Relaxed structures from a DFT study of Ti(cyclo[CCHCHCHCHCH]) adsorbed on Si-terminated C54-TiSi2(111)

They can include metastable forms and reference structures, such as a clean host or a free molecule. Learned potentials proposed many of the starting structures, and made any amorphous part.

A slab (C6H5Si48Ti25), relaxed in rev-vdW-DF2 with the first 30 atoms held:
84
Lattice="11.8869 0 0 -3.2621 11.4608 0 0 0 22.5" pbc="T T F"
Si 0.07 2.651 6
Si 6.014 2.651 6
Si 2.945 6.471 6
Si 8.889 6.471 6
Si -0.123 10.292 6
Si 5.82 10.292 6
Si 3.042 1.896 6.934
Si 8.986 1.896 6.934
Si -0.026 5.716 6.934
Si 5.917 5.716 6.934
Si 2.849 9.536 6.934
Si 8.792 9.536 6.934
Ti 5.072 0.384 7.256
Ti 11.016 0.384 7.256
Ti 2.004 4.204 7.256
Ti 7.947 4.204 7.256
Ti -1.065 8.024 7.256
Ti 4.879 8.024 7.256
Ti -0.968 3.448 8.19
Ti 4.975 3.448 8.19
Ti 1.907 7.269 8.19
Ti 7.85 7.269 8.19
Ti -1.162 11.089 8.19
Ti 4.782 11.089 8.19
Si 1.062 1.936 8.512
Si 7.005 1.936 8.512
Si 3.937 5.757 8.512
Si 9.88 5.757 8.512
Si 0.868 9.577 8.512
Si 6.812 9.577 8.512
Si 0.922 5.014 9.45
Si 3.831 8.849 9.443
Si 4.005 1.217 9.464
Si 9.935 1.199 9.46
Si 6.876 5.029 9.47
Si -2.139 8.841 9.461
Si 8.87 3.444 9.739
Si 2.92 3.456 9.732
Si -0.157 7.256 9.719
Si 5.804 7.263 9.742
Si 2.725 11.086 9.745
Si 8.671 11.089 9.725
Si 5.684 10.32 10.52
Si -0.057 2.687 10.559
Si 5.897 2.712 10.551
Si 2.819 6.5 10.566
Si 8.775 6.51 10.554
Si -0.248 10.346 10.558
Ti 1.787 8.795 10.943
Ti 7.932 1.168 11.143
Ti -1.053 5.014 11.138
Ti 7.746 8.82 11.12
Ti 2.004 1.179 11.162
Ti 4.872 5.037 11.203
Ti 4.946 0.428 11.925
Ti 10.883 0.442 11.886
Ti 1.877 4.255 11.899
Ti 7.822 4.271 11.904
Ti 4.708 8.049 11.902
Ti -1.139 8.081 11.917
Si 0.912 6.608 12.246
Si 3.83 2.734 12.264
Si 9.772 2.75 12.267
Si 6.714 6.573 12.284
Si -2.318 10.362 12.264
Si 3.567 10.339 12.399
Si 0.216 2.631 12.931
Si 6.166 2.599 12.912
Si 9.058 6.443 12.916
Si 5.961 10.237 12.853
Si -0.027 10.274 12.977
Si 3.187 6.196 13.164
Ti 1.93 8.777 13.678
C 2.897 7.057 14.84
H 4.768 8.191 14.808
C 3.714 8.205 15.104
H 0.898 6.229 15.16
C 1.539 7.102 15.302
C 3.166 9.386 15.646
C 0.988 8.285 15.829
H 3.794 10.27 15.77
C 1.788 9.448 15.955
H -0.069 8.319 16.095
H 1.348 10.379 16.309

A slab (C6H5Si48Ti25), relaxed in rev-vdW-DF2 with the first 30 atoms held:
84
Lattice="11.8869 0 0 -3.2621 11.4608 0 0 0 22.5" pbc="T T F"
Si 0.07 2.651 6
Si 6.014 2.651 6
Si 2.945 6.471 6
Si 8.889 6.471 6
Si -0.123 10.292 6
Si 5.82 10.292 6
Si 3.042 1.896 6.934
Si 8.986 1.896 6.934
Si -0.026 5.716 6.934
Si 5.917 5.716 6.934
Si 2.849 9.536 6.934
Si 8.792 9.536 6.934
Ti 5.072 0.384 7.256
Ti 11.016 0.384 7.256
Ti 2.004 4.204 7.256
Ti 7.947 4.204 7.256
Ti -1.065 8.024 7.256
Ti 4.879 8.024 7.256
Ti -0.968 3.448 8.19
Ti 4.975 3.448 8.19
Ti 1.907 7.269 8.19
Ti 7.85 7.269 8.19
Ti -1.162 11.089 8.19
Ti 4.782 11.089 8.19
Si 1.062 1.936 8.512
Si 7.005 1.936 8.512
Si 3.937 5.757 8.512
Si 9.88 5.757 8.512
Si 0.868 9.577 8.512
Si 6.812 9.577 8.512
Si 4.019 1.212 9.453
Si 9.946 1.203 9.458
Si 0.924 5.028 9.46
Si 6.867 5.022 9.464
Si -2.144 8.837 9.454
Si 3.812 8.845 9.463
Si 2.916 3.447 9.739
Si 8.861 3.453 9.714
Si -0.144 7.28 9.725
Si 5.806 7.27 9.745
Si 2.749 11.084 9.747
Si 8.661 11.076 9.724
Si 5.883 2.666 10.53
Si 2.837 6.52 10.548
Si 8.759 6.519 10.55
Si -0.093 2.723 10.587
Si -0.235 10.342 10.557
Si 5.708 10.332 10.552
Ti 1.949 1.189 10.99
Ti 7.946 1.179 11.133
Ti -1.086 5.017 11.116
Ti 4.871 4.978 11.159
Ti 1.81 8.834 11.157
Ti 7.766 8.834 11.152
Ti 4.936 0.441 11.895
Ti 10.941 0.456 11.906
Ti 1.841 4.218 11.916
Ti 7.839 4.254 11.887
Ti -1.179 8.069 11.907
Ti 4.75 8.082 11.908
Si 0.771 6.544 12.232
Si 9.85 2.736 12.256
Si 6.708 6.562 12.264
Si -2.192 10.422 12.257
Si 3.638 10.382 12.298
Si 3.788 2.7 12.378
Si 6.175 2.618 12.87
Si 3.098 6.383 12.908
Si 9.045 6.433 12.917
Si 5.989 10.269 12.907
Si 0.151 10.115 12.954
Si 0.186 2.668 13.2
Ti 2.328 0.967 13.679
C 0.793 2.057 14.895
H 11.477 0.231 14.998
C 0.561 0.68 15.226
H 2.214 3.708 15.154
C 2.044 2.64 15.304
C -1.658 11.33 15.703
C 3.084 1.83 15.797
C 2.892 0.433 15.915
H -1.817 10.262 15.855
H 4.06 2.265 16.015
H 0.457 11.256 16.224

A slab (C6H5Si48Ti25), relaxed in rev-vdW-DF2 with the first 30 atoms held:
84
Lattice="11.8869 0 0 -3.2621 11.4608 0 0 0 22.5" pbc="T T F"
Si 0.07 2.651 6
Si 6.014 2.651 6
Si 2.945 6.471 6
Si 8.889 6.471 6
Si -0.123 10.292 6
Si 5.82 10.292 6
Si 3.042 1.896 6.934
Si 8.986 1.896 6.934
Si -0.026 5.716 6.934
Si 5.917 5.716 6.934
Si 2.849 9.536 6.934
Si 8.792 9.536 6.934
Ti 5.072 0.384 7.256
Ti 11.016 0.384 7.256
Ti 2.004 4.204 7.256
Ti 7.947 4.204 7.256
Ti -1.065 8.024 7.256
Ti 4.879 8.024 7.256
Ti -0.968 3.448 8.19
Ti 4.975 3.448 8.19
Ti 1.907 7.269 8.19
Ti 7.85 7.269 8.19
Ti -1.162 11.089 8.19
Ti 4.782 11.089 8.19
Si 1.062 1.936 8.512
Si 7.005 1.936 8.512
Si 3.937 5.757 8.512
Si 9.88 5.757 8.512
Si 0.868 9.577 8.512
Si 6.812 9.577 8.512
Si 3.982 1.204 9.46
Si 9.931 1.211 9.463
Si 0.921 5.028 9.457
Si 6.898 5.041 9.46
Si -2.157 8.85 9.461
Si 3.802 8.858 9.456
Si 8.87 3.453 9.742
Si -0.154 7.278 9.722
Si 5.8 7.284 9.746
Si 2.725 11.092 9.735
Si 8.664 11.093 9.747
Si 2.92 3.457 9.768
Si -0.049 2.691 10.543
Si 5.874 2.683 10.492
Si 2.819 6.513 10.506
Si 8.78 6.52 10.489
Si -0.255 10.331 10.543
Si 5.693 10.343 10.549
Ti 1.998 1.192 11.146
Ti -1.09 4.991 11.109
Ti 4.889 5.018 11.055
Ti 7.92 1.2 11.157
Ti 1.798 8.818 11.15
Ti 7.721 8.805 11.179
Ti 4.912 0.455 11.886
Ti 10.846 0.462 11.904
Ti 1.86 4.293 11.937
Ti 7.783 4.313 11.883
Ti -1.218 8.121 11.871
Ti 4.713 8.082 11.872
Si 9.71 2.764 12.274
Si 0.663 6.564 12.262
Si -2.357 10.408 12.277
Si 3.593 10.387 12.267
Si 3.716 2.743 12.487
Si 6.061 2.666 12.849
Si 9.038 6.436 12.815
Si 6.628 6.619 12.82
Si 0.161 2.646 12.908
Si 2.956 6.484 12.878
Si -0.019 10.293 12.909
Si 5.922 10.264 12.915
Ti 4.74 4.863 13.756
C 6.231 6.237 14.669
H 7.624 4.564 14.866
H 4.709 7.783 14.928
C 6.635 4.944 15.135
C 4.993 6.755 15.166
C 5.735 4.108 15.829
C 4.084 5.92 15.852
H 6.022 3.09 16.095
C 4.429 4.571 16.11
H 3.103 6.296 16.144
H 3.699 3.901 16.563
